Relaxed surfaces of Zn3SSe2 (Cmc21)

Miller indices refer to the conventional cell with roughly a = 11.8 Å, b = 6.8 Å, c = 6.4 Å. A slab's termination, or an adsorbate's site, needn't be the most stable one. Unless it was free, the lattice is the bulk crystal's, which may come from another functional.

A (100) slab (4 S, 8 Se and 12 Zn atoms), relaxed in r2SCAN+rVV10:
24
Lattice="6.4349 0 0 0 6.7822 0 0 0 23.6914" pbc="T T F"
Se 2.409 1.231 6.793
Se 5.627 5.552 6.793
Zn 0.18 0.812 7.474
Zn 3.398 5.97 7.474
Zn 3.226 2.312 8.802
Zn 0.009 4.47 8.802
S 5.588 2.282 8.912
S 2.371 4.5 8.912
Se 2.36 1.147 10.808
Zn 6.343 1.183 10.841
Zn 3.125 5.599 10.841
Se 5.578 5.635 10.808
Zn 3.125 2.208 12.85
Se 5.578 2.244 12.884
Se 2.36 4.538 12.884
Zn 6.343 4.574 12.85
S 2.371 1.109 14.779
S 5.588 5.673 14.779
Zn 0.009 1.079 14.89
Zn 3.226 5.703 14.89
Zn 3.398 2.579 16.217
Zn 0.18 4.203 16.217
Se 5.627 2.16 16.898
Se 2.409 4.622 16.898

A (110) slab (4 S, 8 Se and 12 Zn atoms), relaxed in r2SCAN+rVV10 with the first 8 atoms held:
24
Lattice="6.4349 0 0 0 6.7842 0 0 0 23.8022" pbc="T T F"
S 5.629 1.148 10.932
Zn 3.294 1.172 10.892
Se 2.409 5.68 10.958
Zn 6.402 5.737 10.954
Zn 6.402 2.228 12.844
Se 2.409 2.253 12.895
Se 5.626 4.54 12.934
Zn 3.184 4.565 12.986
Se 5.671 1.267 6.899
Se 2.467 5.54 6.854
Zn 3.443 0.8 7.547
Zn 0.235 5.992 7.463
Zn 3.147 4.479 8.925
Zn 0.048 2.188 8.994
S 2.412 2.244 9.012
Se 5.615 4.493 9.011
Se 5.621 1.1 14.871
S 2.412 5.646 14.908
Zn 3.152 1.096 14.953
Zn 0.056 5.596 14.992
Zn 3.515 4.199 16.319
Zn 0.237 2.661 16.373
S 5.654 4.592 16.886
Se 2.461 2.191 17.004

A (310) slab (8 S, 16 Se and 24 Zn atoms), relaxed in r2SCAN+rVV10:
48
Lattice="6.4349 0 0 0 11.7482 0 0 0 25.4073" pbc="T T F"
Se 2.484 0.023 6.841
Se 2.501 7.83 6.807
S 2.451 3.894 6.945
Zn 0.309 7.827 7.549
Zn 0.298 0.081 7.62
Zn 0.356 3.845 7.635
Zn 3.185 2.007 8.043
Zn 3.063 5.821 8.038
Zn 3.058 9.793 8.124
S 5.589 1.98 8.191
Se 5.567 5.837 8.177
Se 5.572 9.809 8.21
Se 2.362 1.958 10.389
Zn 6.35 1.962 10.427
Se 2.363 5.897 10.419
S 2.366 9.77 10.395
Zn 6.355 5.935 10.521
Zn 0.029 9.734 10.517
Zn 3.231 7.905 11.489
Zn 3.119 11.675 11.492
Zn 3.114 3.917 11.629
Se 5.564 3.918 11.635
S 5.572 7.858 11.569
Se 5.565 11.728 11.594
Se 2.347 0.028 13.813
S 2.354 3.897 13.838
Se 2.347 7.837 13.772
Zn 6.332 7.838 13.778
Zn 6.336 0.08 13.916
Zn 0.014 3.85 13.919
Zn 3.247 2.022 14.891
Zn 3.137 5.82 14.886
S 5.583 1.986 15.013
Se 5.58 5.858 14.989
Zn 3.133 9.794 14.98
Se 5.58 9.797 15.018
Se 2.355 1.946 17.197
Se 2.35 5.918 17.23
S 2.371 9.775 17.216
Zn 6.275 1.962 17.283
Zn 6.28 5.934 17.37
Zn 6.402 9.748 17.364
Zn 3.574 7.911 17.773
Zn 3.516 11.674 17.787
Zn 3.526 3.928 17.859
S 5.668 7.861 18.462
Se 5.718 3.925 18.601
Se 5.701 11.733 18.566

A (010) slab (8 S, 16 Se and 24 Zn atoms), relaxed in r2SCAN+rVV10:
48
Lattice="6.4349 0 0 0 11.7517 0 0 0 25.3933" pbc="T T F"
Se 5.7 3.935 6.836
Se 5.7 7.817 6.836
S 5.681 0 6.901
Zn 3.582 0 7.559
Zn 3.515 3.984 7.616
Zn 3.515 7.768 7.616
Zn 6.281 1.912 8.031
Zn 6.281 9.84 8.031
Zn 6.398 5.876 8.121
Se 2.349 1.957 8.172
S 2.378 5.876 8.223
Se 2.349 9.794 8.172
Se 5.581 1.94 10.413
Zn 3.243 5.876 10.422
S 5.583 5.876 10.356
Se 5.581 9.811 10.413
Zn 3.138 1.898 10.516
Zn 3.138 9.854 10.516
Zn 6.337 3.99 11.483
Zn 6.337 7.762 11.483
Zn 0.012 0 11.614
S 2.355 0 11.609
Se 2.347 3.939 11.587
Se 2.347 7.813 11.587
Zn 3.229 0 13.779
S 5.573 0 13.784
Se 5.565 3.939 13.806
Se 5.565 7.813 13.806
Zn 3.119 3.99 13.91
Zn 3.119 7.762 13.91
Zn 6.355 1.898 14.877
Zn 6.355 9.854 14.877
Se 2.363 1.94 14.981
Zn 0.025 5.876 14.971
S 2.365 5.876 15.037
Se 2.363 9.811 14.981
Se 5.567 1.957 17.222
S 5.595 5.876 17.171
Se 5.567 9.794 17.222
Zn 3.18 5.876 17.272
Zn 3.063 1.912 17.363
Zn 3.063 9.84 17.363
Zn 0.364 0 17.835
Zn 0.298 3.984 17.778
Zn 0.298 7.768 17.778
S 2.464 0 18.492
Se 2.483 3.935 18.557
Se 2.483 7.817 18.557
